Relaxed crystal structures

K2SnSe2 (P21/c), relaxed in r2SCAN+rVV10:
{"group": "P2_1/c", "cell": {"a": 10.54, "b": 8.212, "c": 8.139, "beta": 106.27}, "sites": [["K", "4e", 0.045, 0.2339, 0.0226], ["K", "4e", 0.3129, 0.639, -0.0033], ["Sn", "4e", 0.3514, 0.1448, 0.9326], ["Se", "4e", 0.1432, 0.5445, 0.2795], ["Se", "4e", 0.4605, 0.5431, 0.7058]]}
